Relaxed structures: C2/m As2Te3(100) on Cmce KO(111)

2 cells of As2Te3(100) on 2 of KO(111), with [010] along [11-2]; the film is strained by +0.0% and −4.5% in the plane and +1.9% along its normal. The learned potential PET-MAD placed the film on the substrate, for up to three pairs of terminations. DFT then relaxed up to 6 Å on each side of the interface, with the rest of the substrate held and the rest of the film rigid, and the same atoms of each slab alone.

The interface (32 As, 40 K, 40 O and 48 Te atoms), relaxed in r2SCAN+rVV10:
160
Lattice="-0.175 8.017 0 -9.6004 0 0 0 0 64" pbc="T T F"
K -5.79 3.9 7.593
K -0.99 3.9 7.593
O -8.185 4.815 8.149
O -3.385 4.815 8.149
K -7.413 7.412 8.106
K -2.613 7.412 8.106
O -5.771 1.532 8.739
O -0.971 1.532 8.739
O -4.894 0.316 8.883
O -0.094 0.316 8.883
K -8.181 2.437 9.405
K -3.381 2.437 9.405
O -7.329 5.035 9.377
O -2.529 5.035 9.377
K -9.703 5.983 10.098
K -4.903 5.983 10.098
K -5.693 1.014 11.322
K -0.893 1.014 11.322
O -8.079 1.936 12.02
O -3.279 1.936 12.02
K -7.256 4.49 12.013
K -2.456 4.49 12.013
O -5.767 6.648 12.542
O -0.967 6.648 12.542
O -9.684 5.428 12.694
O -4.883 5.428 12.694
O -7.196 2.13 13.225
O -2.396 2.13 13.225
K -8.177 7.585 13.23
K -3.377 7.585 13.23
K -9.586 3.055 13.928
K -4.786 3.055 13.928
K -5.689 6.15 15.152
K -0.889 6.15 15.152
K -7.099 1.62 15.85
K -2.299 1.62 15.85
O -8.079 7.075 15.855
O -3.279 7.075 15.855
O -5.592 3.777 16.386
O -0.792 3.777 16.386
O -9.509 2.557 16.538
O -4.708 2.557 16.538
K -8.002 4.715 17.074
K -3.202 4.715 17.074
O -7.196 7.276 17.068
O -2.396 7.276 17.068
K -9.411 0.185 17.771
K -4.611 0.185 17.771
K -5.514 3.279 18.995
K -0.714 3.279 18.995
O -7.904 4.205 19.699
O -3.104 4.205 19.699
K -7.099 6.767 19.693
K -2.299 6.767 19.693
O -5.417 0.907 20.229
O -0.617 0.907 20.229
O -9.519 7.71 20.376
O -4.716 7.711 20.374
K -7.843 1.842 20.933
K -3.046 1.849 20.941
O -7.023 4.402 20.897
O -2.224 4.406 20.902
K -9.402 5.339 21.593
K -4.61 5.329 21.579
K -5.421 0.335 22.842
K -0.58 0.343 22.854
K -6.925 3.896 23.521
O -7.801 1.258 23.589
O -3.013 1.31 23.583
K -2.122 3.908 23.581
O -5.414 6 24.022
O -0.574 6.021 24.063
O -9.302 4.842 24.175
O -4.548 4.811 24.161
O -6.864 1.531 24.725
O -2.095 1.522 24.73
K -3.109 6.92 24.849
K -7.869 6.962 25.067
K -9.215 2.474 25.41
K -4.51 2.452 25.47
Te -1.633 0.458 27.603
Te -1.798 4.468 27.607
As -0.363 2.499 28.919
As -0.448 6.495 28.878
Te -5.101 2.412 29.015
Te -5.178 6.425 28.98
As -3.376 0.455 30.088
As -3.48 4.466 30.067
Te -7.988 0.447 30.484
Te -8.058 4.446 30.501
Te -1.667 2.465 31.198
Te -1.729 6.455 31.182
As -6.312 6.473 31.526
As -6.244 2.475 31.562
Te -4.506 0.473 32.594
Te -4.604 4.492 32.599
As -9.211 0.432 32.823
As -9.299 4.452 32.826
Te -7.816 2.477 34.009
Te -7.903 6.486 34.009
Te -2.312 2.419 35.055
Te -2.399 6.427 35.055
As -0.877 0.469 36.269
As -0.964 4.478 36.269
Te -5.527 0.42 36.452
Te -5.614 4.428 36.452
As -3.943 2.457 37.55
As -4.03 6.465 37.55
Te -8.546 2.459 37.881
Te -8.633 6.467 37.881
Te -2.095 0.446 38.621
Te -2.182 4.454 38.621
As -6.699 0.438 38.955
As -6.786 4.446 38.955
Te -5.113 2.477 40.052
Te -5.201 6.485 40.052
As -0.164 2.414 40.226
As -0.252 6.422 40.226
Te -8.339 0.473 41.452
Te -8.426 4.481 41.452
Te -2.835 0.414 42.498
Te -2.922 4.423 42.498
As -1.488 2.474 43.711
As -1.575 6.482 43.711
Te -6.138 2.424 43.895
Te -6.225 6.433 43.895
As -4.466 0.453 44.993
As -4.553 4.461 44.993
Te -9.069 0.455 45.324
Te -9.156 4.463 45.324
Te -2.705 2.45 46.063
Te -2.793 6.459 46.063
As -7.31 2.442 46.398
As -7.397 6.451 46.398
Te -5.637 0.473 47.495
Te -5.724 4.481 47.495
As -0.688 0.409 47.669
As -0.775 4.418 47.669
Te -8.95 2.477 48.895
Te -9.037 6.486 48.895
Te -3.446 2.419 49.941
Te -3.533 6.427 49.941
As -2.011 0.469 51.154
As -2.098 4.478 51.154
Te -6.704 0.429 51.365
Te -6.791 4.438 51.365
As -5.088 2.458 52.453
As -5.175 6.466 52.453
Te -0.067 2.463 52.858
Te -0.154 6.472 52.858
Te -3.237 0.469 53.483
Te -3.325 4.477 53.483
As -7.794 0.455 53.895
As -7.882 4.464 53.895
Te -6.173 2.509 54.987
Te -6.26 6.517 54.987
As -1.257 2.442 55.205
As -1.344 6.451 55.205
Te -9.427 0.476 56.415
Te -9.515 4.484 56.415

The strained slab of C2/m As2Te3(100) alone (32 As and 48 Te atoms), relaxed in r2SCAN+rVV10:
80
Lattice="-0.175 8.017 0 -9.6004 0 0 0 0 43.2" pbc="T T F"
Te -1.783 0.443 7.207
Te -1.87 4.452 7.207
As -0.429 2.483 8.401
As -0.515 6.492 8.401
Te -5.114 2.41 8.615
Te -5.202 6.418 8.615
As -3.405 0.455 9.691
As -3.493 4.463 9.691
Te -7.98 0.442 10.104
Te -8.068 4.45 10.102
Te -1.648 2.461 10.736
Te -1.736 6.47 10.735
As -6.232 2.458 11.135
As -6.319 6.465 11.134
Te -4.517 0.484 12.209
Te -4.603 4.492 12.21
As -9.212 0.441 12.429
As -9.298 4.449 12.427
Te -7.836 2.488 13.631
Te -7.923 6.496 13.631
Te -2.332 2.429 14.676
Te -2.42 6.438 14.676
As -0.897 0.48 15.89
As -0.985 4.488 15.89
Te -5.547 0.43 16.074
Te -5.635 4.439 16.074
As -3.963 2.467 17.172
As -4.051 6.476 17.172
Te -8.566 2.469 17.502
Te -8.653 6.478 17.502
Te -2.115 0.456 18.242
Te -2.203 4.465 18.242
As -6.719 0.448 18.576
As -6.807 4.457 18.576
Te -5.134 2.487 19.674
Te -5.221 6.496 19.674
As -0.185 2.424 19.848
As -0.272 6.433 19.848
Te -8.359 0.483 21.073
Te -8.447 4.492 21.073
Te -2.855 0.425 22.119
Te -2.943 4.433 22.119
As -1.508 2.484 23.333
As -1.595 6.493 23.333
Te -6.158 2.435 23.517
Te -6.246 6.443 23.517
As -4.486 0.463 24.614
As -4.574 4.471 24.614
Te -9.089 0.465 24.945
Te -9.177 4.474 24.945
Te -2.726 2.461 25.685
Te -2.813 6.469 25.685
As -7.33 2.453 26.019
As -7.417 6.461 26.019
Te -5.657 0.483 27.117
Te -5.745 4.492 27.117
As -0.708 0.42 27.291
As -0.795 4.428 27.291
Te -8.97 2.488 28.516
Te -9.057 6.496 28.516
Te -3.466 2.429 29.562
Te -3.554 6.438 29.562
As -2.031 0.48 30.776
As -2.119 4.488 30.776
Te -6.724 0.44 30.987
Te -6.812 4.448 30.987
As -5.108 2.468 32.075
As -5.196 6.477 32.075
Te -0.087 2.474 32.48
Te -0.174 6.482 32.48
Te -3.258 0.479 33.105
Te -3.345 4.487 33.105
As -7.815 0.466 33.516
As -7.902 4.474 33.516
Te -6.193 2.519 34.608
Te -6.28 6.528 34.608
As -1.277 2.453 34.827
As -1.365 6.461 34.827
Te -9.448 0.486 36.037
Te -9.535 4.495 36.037
